Relaxed crystal structures

Y2Mg2Ti (I4/mmm), relaxed in PBEsol:
{"group": "I4/mmm", "cell": {"a": 3.328, "c": 22.088}, "sites": [["Y", "4e", 0, 0, 0.4057], ["Mg", "4e", 0, 0, 0.2041], ["Ti", "2a", 0, 0, 0]]}
